Relaxed crystal structures

MgGa2 (Pbam), relaxed in r2SCAN:
{"group": "Pbam", "cell": {"a": 6.72, "b": 16.184, "c": 4.078}, "sites": [["Mg", "4g", 0.1767, 0.0773, 0], ["Mg", "4g", 0.2001, 0.7801, 0], ["Ga", "4g", 0.0995, 0.4332, 0], ["Ga", "4h", 0.026, 0.6585, 0.5], ["Ga", "4h", 0.0937, 0.1902, 0.5], ["Ga", "4h", 0.1426, 0.9371, 0.5]]}

Mg7Ga (Fm-3m), relaxed in r2SCAN:
{"group": "Fm-3m", "cell": {"a": 8.837}, "sites": [["Ga", "4a", 0, 0, 0], ["Mg", "4b", 0.5, 0.5, 0.5], ["Mg", "24d", 0, 0.25, 0.25]]}
